Relaxed point defects in ErMnGe (Pnma)

Each is one defect in a periodic cell, named by the atoms that it adds and removes. Nearby atoms may have rearranged, and its site needn't be the most stable one. Unless it was free, the lattice is the bulk crystal's, which may come from another functional.

One Er vacancy (Er15Ge16Mn16, net moment 0.9 μB), relaxed in r2SCAN:
47
Lattice="-6.9609 0 8.1068 6.9609 -8.2023 0 13.9218 -16.4047 16.2137" pbc="T T T"
Mn 6.01 -9.219 3.505
Mn 0.988 -3.097 4.56
Ge 5.366 -7.177 5.022
Ge -1.59 -3.091 5.026
Er 3.311 -5.123 5.517
Er -3.649 -1.028 5.517
Er 6.788 -9.225 6.628
Er -0.173 -5.148 6.683
Ge 8.835 -11.285 7.139
Ge 1.899 -7.177 7.126
Mn 4.465 -7.177 7.58
Mn -2.498 -3.066 7.614
Mn 9.453 -13.337 8.613
Mn 2.492 -9.219 8.613
Ge 5.069 -9.214 9.078
Ge -1.882 -5.116 9.068
Er 7.129 -11.236 9.585
Er 10.592 -15.379 10.692
Er 3.651 -11.274 10.691
Ge 8.561 -13.3 11.196
Ge 1.6 -9.256 11.196
Mn 6.01 -13.337 11.612
Mn 12.935 -17.407 11.676
Mn 0.967 -7.177 12.59
Mn 7.949 -11.257 12.667
Ge 5.371 -11.264 13.133
Ge 12.318 -15.379 13.161
Er 10.265 -13.328 13.634
Er 3.304 -9.228 13.634
Er 6.788 -13.332 14.734
Er 13.749 -17.409 14.79
Ge 15.796 -19.474 15.245
Ge 8.832 -15.379 15.234
Mn 4.463 -11.288 15.721
Mn 11.396 -15.379 15.753
Mn 16.411 -21.532 16.715
Mn 9.45 -17.429 16.715
Ge 12.04 -17.441 17.175
Ge 5.069 -13.343 17.184
Er 14.09 -19.522 17.692
Er 7.132 -15.379 17.68
Er 17.593 -23.582 18.771
Er 10.611 -19.485 18.798
Ge 15.519 -21.545 19.293
Ge 8.558 -17.416 19.293
Mn 12.935 -21.554 19.783
Mn 7.951 -15.379 20.793

One Mn vacancy (Er16Ge16Mn15, net moment 3.5 μB), relaxed in r2SCAN:
47
Lattice="-6.9609 0 8.1068 6.9609 -8.2023 0 13.9218 -16.4047 16.2137" pbc="T T T"
Mn 5.958 -9.259 3.533
Mn 0.966 -3.08 4.54
Ge 5.3 -7.177 4.947
Ge -1.608 -3.079 5.036
Er 3.296 -5.132 5.52
Er -3.665 -1.02 5.52
Er 6.806 -9.135 6.559
Er -0.173 -5.137 6.635
Ge 8.823 -11.263 7.103
Ge 1.868 -7.177 7.177
Mn 4.485 -7.177 7.56
Mn -2.501 -3.075 7.583
Mn 9.434 -13.305 8.609
Mn 2.473 -9.252 8.609
Ge 5.071 -9.232 9.037
Ge -1.875 -5.117 9.071
Er 7.142 -11.267 9.557
Er 0.179 -7.177 9.702
Er 10.618 -15.379 10.648
Er 3.655 -11.277 10.682
Ge 8.571 -13.306 11.206
Ge 1.61 -9.251 11.206
Mn 12.931 -17.439 11.643
Mn 5.958 -13.298 11.64
Mn 7.927 -11.274 12.646
Ge 12.308 -15.379 13.107
Ge 5.353 -11.275 13.143
Er 10.268 -13.333 13.638
Er 3.307 -9.223 13.638
Er 13.749 -17.419 14.741
Er 6.806 -13.422 14.665
Ge 15.784 -19.495 15.21
Ge 8.923 -15.379 15.386
Mn 11.478 -15.379 15.696
Mn 4.46 -11.279 15.69
Mn 16.426 -21.483 16.72
Mn 9.465 -17.478 16.72
Ge 5.071 -13.325 17.144
Ge 12.046 -17.44 17.178
Er 14.103 -19.492 17.664
Er 7.101 -15.379 17.674
Er 17.556 -23.582 18.744
Er 10.616 -19.482 18.789
Ge 15.508 -21.53 19.291
Ge 8.547 -17.431 19.291
Mn 12.931 -21.522 19.75
Mn 7.939 -15.379 20.761

One Ge vacancy (Er16Ge15Mn16, net moment 0.2 μB), relaxed in r2SCAN:
47
Lattice="-6.9609 0 8.1068 6.9609 -8.2023 0 13.9218 -16.4047 16.2137" pbc="T T T"
Mn 5.983 -9.242 3.563
Mn 0.986 -3.071 4.549
Ge 5.35 -7.177 5.027
Ge -1.592 -3.092 5.036
Er 3.312 -5.113 5.526
Er -3.649 -1.038 5.526
Er 6.779 -9.197 6.627
Er -0.163 -5.121 6.65
Ge 8.855 -11.232 7.128
Ge 1.913 -7.177 7.139
Mn 4.512 -7.177 7.607
Mn -2.482 -3.079 7.615
Mn 9.457 -13.297 8.594
Mn 2.496 -9.259 8.594
Ge 5.061 -9.224 9.086
Ge -1.853 -5.113 9.107
Er 0.179 -7.177 9.545
Er 7.137 -11.232 9.565
Er 10.606 -15.379 10.705
Er 3.656 -11.277 10.702
Ge 8.548 -13.316 11.151
Ge 1.587 -9.241 11.151
Mn 12.93 -17.391 11.675
Mn 5.983 -13.315 11.67
Mn 0.948 -7.177 12.569
Mn 7.947 -11.283 12.656
Ge 5.369 -11.262 13.142
Ge 12.305 -15.379 13.2
Er 10.257 -13.341 13.617
Er 3.296 -9.216 13.617
Er 6.779 -13.359 14.734
Er 13.758 -17.436 14.757
Ge 15.816 -19.526 15.235
Mn 4.479 -11.275 15.722
Mn 11.358 -15.379 15.77
Mn 16.438 -21.624 16.707
Mn 9.477 -17.337 16.707
Ge 12.069 -17.444 17.214
Ge 5.061 -13.332 17.193
Er 7.143 -15.379 17.633
Er 14.098 -19.527 17.672
Er 17.593 -23.582 18.812
Er 10.617 -19.482 18.809
Ge 15.509 -21.543 19.305
Ge 8.548 -17.418 19.305
Mn 12.93 -21.57 19.781
Mn 7.933 -15.379 20.773
